Relaxed structures: In0.9375Ga0.0625As/In0.125Al0.875Sb on In0.875Al0.125As(001)

Each layer is strained to the substrate's lattice, and an alloy is one quasirandom cell.

Bulk In0.125Al0.875Sb, strained in its (001) plane (In0.125Al0.875Sb), relaxed in r2SCAN+rVV10:
{"group": "C2", "cell": {"a": 12.068, "b": 12.068, "c": 12.754, "beta": 90.0}, "sites": [["Al", "4c", 0.1234, 0.3746, 0.8734], ["Al", "4c", 0.1234, 0.3754, 0.3766], ["Al", "4c", 0.1245, 0.6233, 0.6234], ["Al", "4c", 0.1245, 0.1268, 0.1268], ["Al", "4c", 0.1254, 0.1267, 0.6233], ["Al", "4c", 0.1257, 0.6231, 0.1266], ["Al", "4c", 0.1266, 0.8745, 0.3766], ["In", "4c", 0.1267, 0.8757, 0.8734], ["Sb", "2a", 0, 0.25, 0], ["Sb", "2a", 0, 0.7402, 0], ["Sb", "2b", 0, 0.2513, 0.5], ["Sb", "2b", 0, 0.7498, 0.5], ["Sb", "4c", 0.0007, 0.4994, 0.2512], ["Sb", "4c", 0.0047, 0.0049, 0.2562], ["Sb", "4c", 0.2447, 0.2457, 0.2575], ["Sb", "4c", 0.2453, 0.5051, 0.9936], ["Sb", "4c", 0.2494, 0.4995, 0.4987], ["Sb", "4c", 0.2499, 0.2498, 0.75]]}

A superlattice of the two layers (20 Al, 24 As, 1 Ga, 27 In and 24 Sb atoms), relaxed in r2SCAN:
96
Lattice="8.5334 0 0 0 8.5334 0 0 0 37.3819" pbc="T T T"
In 0.014 8.511 0.749
In 0.014 4.288 0.757
In 4.255 4.288 0.795
In 4.255 8.51 0.756
As 6.403 -0.001 2.269
As 2.124 4.273 2.326
As 6.411 4.267 2.285
As 2.132 8.526 2.31
In 6.404 2.13 3.818
In 2.131 6.403 3.844
In 6.404 6.403 3.811
In 2.131 2.13 3.855
As 4.278 6.401 5.345
As 8.524 6.402 5.35
As 4.289 2.132 5.377
As 8.512 2.131 5.381
In 4.294 4.285 6.894
In 8.506 4.285 6.895
In 4.295 8.514 6.894
In 8.506 8.515 6.896
As 2.132 0 8.377
As 2.133 4.266 8.381
As 6.401 4.366 8.478
As 6.402 8.434 8.474
In 2.13 2.13 9.9
In 6.402 2.131 9.899
In 2.131 6.403 9.899
Ga 6.402 6.403 9.901
As 4.367 6.41 11.321
As 8.432 6.404 11.335
As 4.269 2.123 11.41
As 8.53 2.13 11.425
In 4.291 4.289 12.876
In 8.506 4.289 12.909
In 4.292 8.51 12.915
In 8.507 8.511 12.923
As 2.15 4.28 14.386
As 2.136 8.521 14.426
As 6.379 4.269 14.451
As 6.396 8.531 14.491
In 2.153 2.151 15.938
In 2.153 6.383 15.944
In 6.378 2.151 15.996
In 6.376 6.383 15.999
As 0.016 2.23 17.479
As 0.024 6.304 17.467
As 4.247 2.135 17.568
As 4.237 6.398 17.556
Al 0.027 4.276 18.864
Al 4.241 4.276 18.879
In 0.028 8.526 18.894
Al 4.238 8.525 18.87
Sb 6.405 4.349 20.391
Sb 2.13 4.266 20.488
Sb 6.307 8.452 20.48
Sb 2.227 0.004 20.577
Al 2.146 2.157 22.096
In 6.39 2.159 22.084
Al 2.145 6.38 22.092
Al 6.388 6.376 22.081
Sb 0.08 2.135 23.734
Sb 4.27 6.387 23.672
Sb 8.53 6.398 23.652
Sb 4.187 2.142 23.753
Al 0.01 4.285 25.262
Al 4.259 4.284 25.264
Al 0.009 8.514 25.26
Al 4.258 8.513 25.262
Sb 2.143 4.278 26.828
Sb 6.391 4.268 26.814
Sb 2.134 8.523 26.842
Sb 6.399 8.532 26.828
Al 2.15 2.143 28.392
Al 6.383 2.143 28.395
Al 2.15 6.391 28.394
Al 6.381 6.391 28.395
Sb 0.002 2.214 29.923
Sb 0.008 6.32 29.907
Sb 4.264 2.131 30
Sb 4.255 6.402 29.984
Al 0.019 4.278 31.564
Al 4.251 4.277 31.563
In 0.021 8.524 31.574
Al 4.247 8.523 31.568
Sb 6.402 4.349 33.091
Sb 2.135 4.268 33.169
Sb 6.312 8.449 33.181
Sb 2.222 0.003 33.26
Al 2.15 2.158 34.783
In 6.388 2.158 34.79
Al 2.148 6.379 34.784
Al 6.386 6.374 34.785
Sb 0.001 6.395 36.32
Sb 0.091 2.137 36.405
Sb 4.178 2.153 36.438
Sb 4.267 6.377 36.353
